Relaxed structures from a DFT study of Rh(CH2CHCH)(CO)2 adsorbed on Si-terminated MnP-type RhSi(011) (axes b < a < c)

They can include metastable forms and reference structures, such as a clean host or a free molecule. Learned potentials proposed many of the starting structures, and made any amorphous part.

A slab (C5H4O2Rh49Si48), relaxed in rev-vdW-DF2 with the first 48 atoms held:
108
Lattice="13.2151 0 0 -5.5688 11.9845 0 0 0 25" pbc="T T F"
Si 12.645 1.027 6
Si 5.431 1.414 6
Si 7.949 4.023 6
Si 0.735 4.41 6
Si 3.253 7.019 6
Si 9.255 7.406 6
Si -1.443 10.016 6
Si 4.559 10.403 6
Rh 10.353 0.718 6.726
Rh 1.421 2.201 6.726
Rh 5.657 3.714 6.726
Rh 9.94 5.197 6.726
Rh 0.961 6.71 6.726
Rh 5.244 8.194 6.726
Rh -3.735 9.707 6.726
Rh 0.548 11.19 6.726
Rh 3.475 0.243 6.992
Rh 7.711 1.756 6.992
Rh -1.221 3.239 6.992
Rh 3.015 4.752 6.992
Rh 7.298 6.235 6.992
Rh -1.681 7.748 6.992
Rh 2.602 9.231 6.992
Rh 6.838 10.744 6.992
Si 3.701 2.543 7.718
Si 9.702 2.93 7.718
Si -0.995 5.539 7.718
Si 5.006 5.926 7.718
Si 7.524 8.535 7.718
Si 0.31 8.922 7.718
Si 2.828 11.531 7.718
Si -4.386 11.918 7.718
Si 0.161 2.173 8.795
Si 6.162 2.559 8.795
Si 8.68 5.169 8.795
Si 1.466 5.556 8.795
Si 3.984 8.165 8.795
Si -3.23 8.552 8.795
Si -0.712 11.161 8.795
Si 5.289 11.548 8.795
Rh 6.848 0.35 9.521
Rh 11.084 1.863 9.521
Rh 2.152 3.346 9.521
Rh 6.388 4.859 9.521
Rh -2.544 6.343 9.521
Rh 1.692 7.856 9.521
Rh 5.975 9.339 9.521
Rh -3.004 10.852 9.521
Rh 4.223 1.387 9.724
Rh 8.435 2.922 9.73
Rh -0.466 4.398 9.742
Rh 8.05 7.387 9.725
Rh -0.953 8.915 9.724
Rh 7.576 11.914 9.748
Rh 3.75 5.93 9.768
Rh 3.346 10.379 9.752
Si 9.119 0.715 10.476
Si 1.953 1.072 10.505
Si 4.427 3.715 10.479
Si 10.437 4.082 10.47
Si -0.285 6.719 10.467
Si 5.771 7.069 10.469
Si 8.26 9.695 10.484
Si 1.056 10.06 10.499
Si 0.932 3.37 11.627
Si 2.275 6.761 11.574
Si 4.753 9.45 11.643
Si 5.604 0.42 11.67
Si 11.711 0.773 11.672
Si 6.932 3.797 11.728
Si 9.419 6.442 11.666
Si -2.373 9.786 11.674
Rh 7.688 1.564 12.248
Rh -1.401 3.142 12.231
Rh 2.924 4.565 12.238
Rh 7.105 6.144 12.24
Rh 3.312 0.155 12.3
Rh -1.681 7.552 12.258
Rh 2.45 9.096 12.288
Rh 6.841 10.546 12.278
Rh 4.968 2.591 12.41
Rh 0.303 5.563 12.418
Rh 0.723 1.156 12.496
Rh 9.206 4.152 12.483
Rh 8.857 8.626 12.497
Rh -0.146 10.106 12.518
Rh 4.134 11.615 12.487
Rh 4.491 7.123 12.557
Si 9.921 1.942 13.021
Si -1.996 5.319 13.034
Si 6.575 8.296 13.002
Si 1.839 11.303 13.049
Si -4.141 10.927 13.072
Si 0.505 7.883 13.163
Si 2.733 2.35 13.295
Si 5.197 4.903 13.295
Rh 2.383 6.741 14.248
C 2.385 3.897 14.336
C 4.087 7.717 14.526
H 1.311 3.932 14.577
C 4.709 4.69 15.136
C 3.185 4.747 15.187
O 4.666 8.335 15.352
H 5.053 3.723 15.551
H 5.158 5.484 15.752
C 1.557 7.119 15.887
H 2.793 4.854 16.207
O 1.098 7.386 16.913

A slab (C5H4O2Rh49Si48), relaxed in rev-vdW-DF2 with the first 48 atoms held:
108
Lattice="13.2151 0 0 -5.5688 11.9845 0 0 0 25" pbc="T T F"
Si 12.645 1.027 6
Si 5.431 1.414 6
Si 7.949 4.023 6
Si 0.735 4.41 6
Si 3.253 7.019 6
Si 9.255 7.406 6
Si -1.443 10.016 6
Si 4.559 10.403 6
Rh 10.353 0.718 6.726
Rh 1.421 2.201 6.726
Rh 5.657 3.714 6.726
Rh 9.94 5.197 6.726
Rh 0.961 6.71 6.726
Rh 5.244 8.194 6.726
Rh -3.735 9.707 6.726
Rh 0.548 11.19 6.726
Rh 3.475 0.243 6.992
Rh 7.711 1.756 6.992
Rh -1.221 3.239 6.992
Rh 3.015 4.752 6.992
Rh 7.298 6.235 6.992
Rh -1.681 7.748 6.992
Rh 2.602 9.231 6.992
Rh 6.838 10.744 6.992
Si 3.701 2.543 7.718
Si 9.702 2.93 7.718
Si -0.995 5.539 7.718
Si 5.006 5.926 7.718
Si 7.524 8.535 7.718
Si 0.31 8.922 7.718
Si 2.828 11.531 7.718
Si -4.386 11.918 7.718
Si 0.161 2.173 8.795
Si 6.162 2.559 8.795
Si 8.68 5.169 8.795
Si 1.466 5.556 8.795
Si 3.984 8.165 8.795
Si -3.23 8.552 8.795
Si -0.712 11.161 8.795
Si 5.289 11.548 8.795
Rh 6.848 0.35 9.521
Rh 11.084 1.863 9.521
Rh 2.152 3.346 9.521
Rh 6.388 4.859 9.521
Rh -2.544 6.343 9.521
Rh 1.692 7.856 9.521
Rh 5.975 9.339 9.521
Rh -3.004 10.852 9.521
Rh 4.223 1.398 9.729
Rh 8.437 2.921 9.734
Rh 8.05 7.389 9.72
Rh -0.953 8.912 9.723
Rh -0.462 4.408 9.761
Rh 3.749 5.911 9.809
Rh 3.344 10.381 9.764
Rh 7.575 11.912 9.75
Si 9.116 0.72 10.484
Si 1.94 1.079 10.47
Si 4.439 3.702 10.503
Si 10.441 4.08 10.479
Si -0.294 6.723 10.47
Si 5.774 7.073 10.459
Si 8.255 9.696 10.479
Si 1.049 10.07 10.495
Si 0.92 3.421 11.638
Si 2.263 6.753 11.555
Si 4.754 9.476 11.633
Si 5.623 0.457 11.665
Si 11.701 0.786 11.671
Si 6.951 3.811 11.708
Si 9.428 6.441 11.657
Si -2.374 9.766 11.657
Rh 7.114 6.168 12.227
Rh 3.33 0.137 12.251
Rh 7.692 1.584 12.274
Rh -1.395 3.152 12.262
Rh -1.691 7.555 12.27
Rh 2.444 9.091 12.292
Rh 6.837 10.555 12.286
Rh 0.307 5.596 12.447
Rh 0.725 1.15 12.498
Rh 4.989 2.638 12.486
Rh 9.208 4.159 12.493
Rh 2.94 4.582 12.464
Rh 4.472 7.138 12.544
Rh 8.854 8.626 12.491
Rh -0.148 10.13 12.51
Rh 4.127 11.624 12.498
Si 9.925 1.95 13.037
Si 2.732 2.27 13.04
Si 6.58 8.307 12.995
Si -4.138 10.917 13.049
Si -2.004 5.33 13.058
Si 0.475 7.929 13.139
Si 1.832 11.318 13.06
Si 5.293 4.954 13.318
Rh 2.311 6.819 14.264
C 2.514 4.613 14.475
C 4.086 7.786 14.46
H 1.545 4.266 14.857
C 4.969 4.91 15.203
O 4.649 8.389 15.306
C 3.483 4.946 15.425
H 5.349 3.973 15.655
H 5.49 5.734 15.719
C 1.446 7.418 15.811
H 3.157 4.981 16.474
O 0.969 7.8 16.791

A slab (C5H4O2Rh49Si48), relaxed in rev-vdW-DF2 with the first 48 atoms held:
108
Lattice="13.2151 0 0 -5.5688 11.9845 0 0 0 25" pbc="T T F"
Si 12.645 1.027 6
Si 5.431 1.414 6
Si 7.949 4.023 6
Si 0.735 4.41 6
Si 3.253 7.019 6
Si 9.255 7.406 6
Si -1.443 10.016 6
Si 4.559 10.403 6
Rh 10.353 0.718 6.726
Rh 1.421 2.201 6.726
Rh 5.657 3.714 6.726
Rh 9.94 5.197 6.726
Rh 0.961 6.71 6.726
Rh 5.244 8.194 6.726
Rh -3.735 9.707 6.726
Rh 0.548 11.19 6.726
Rh 3.475 0.243 6.992
Rh 7.711 1.756 6.992
Rh -1.221 3.239 6.992
Rh 3.015 4.752 6.992
Rh 7.298 6.235 6.992
Rh -1.681 7.748 6.992
Rh 2.602 9.231 6.992
Rh 6.838 10.744 6.992
Si 3.701 2.543 7.718
Si 9.702 2.93 7.718
Si -0.995 5.539 7.718
Si 5.006 5.926 7.718
Si 7.524 8.535 7.718
Si 0.31 8.922 7.718
Si 2.828 11.531 7.718
Si -4.386 11.918 7.718
Si 0.161 2.173 8.795
Si 6.162 2.559 8.795
Si 8.68 5.169 8.795
Si 1.466 5.556 8.795
Si 3.984 8.165 8.795
Si -3.23 8.552 8.795
Si -0.712 11.161 8.795
Si 5.289 11.548 8.795
Rh 6.848 0.35 9.521
Rh 11.084 1.863 9.521
Rh 2.152 3.346 9.521
Rh 6.388 4.859 9.521
Rh -2.544 6.343 9.521
Rh 1.692 7.856 9.521
Rh 5.975 9.339 9.521
Rh -3.004 10.852 9.521
Rh 4.215 1.377 9.716
Rh 8.436 2.922 9.729
Rh -0.465 4.394 9.742
Rh 8.043 7.383 9.736
Rh -0.952 8.92 9.721
Rh 3.754 5.934 9.757
Rh 3.346 10.377 9.755
Rh 7.581 11.916 9.754
Si 4.418 3.726 10.434
Si -0.29 6.726 10.441
Si 9.129 0.71 10.474
Si 1.942 1.074 10.54
Si 10.44 4.08 10.47
Si 5.765 7.065 10.509
Si 8.258 9.696 10.486
Si 1.062 10.055 10.507
Si 2.305 6.795 11.546
Si 5.614 0.389 11.648
Si 11.75 0.784 11.689
Si 0.952 3.361 11.651
Si 6.944 3.797 11.714
Si 9.404 6.438 11.669
Si 4.752 9.43 11.663
Si -2.376 9.79 11.671
Rh 7.694 1.556 12.234
Rh -1.389 3.145 12.239
Rh 2.906 4.588 12.238
Rh -1.693 7.554 12.239
Rh 3.32 0.152 12.304
Rh 4.977 2.561 12.31
Rh 7.101 6.129 12.281
Rh 2.457 9.103 12.318
Rh 6.848 10.55 12.286
Rh 0.286 5.57 12.372
Rh 9.213 4.146 12.483
Rh 8.852 8.625 12.498
Rh -0.147 10.11 12.523
Rh 4.148 11.614 12.483
Rh 0.767 1.191 12.586
Rh 4.501 7.092 12.658
Si 9.932 1.937 13.011
Si -1.999 5.326 13.031
Si 6.573 8.294 13.024
Si 0.484 7.896 13.141
Si -4.132 10.924 13.083
Si 1.85 11.304 13.058
Si 5.188 4.816 13.311
Si 2.864 2.355 13.387
Rh 2.246 6.62 14.156
C 2.313 4.448 14.26
H 1.277 4.143 14.483
C 4.029 7.484 14.635
C 3.266 3.591 14.999
C 4.723 4.093 15.046
H 5.428 3.296 15.324
O 4.552 7.986 15.563
H 4.788 4.876 15.826
C 1.42 6.735 15.832
H 2.903 3.24 15.979
O 0.92 6.802 16.869
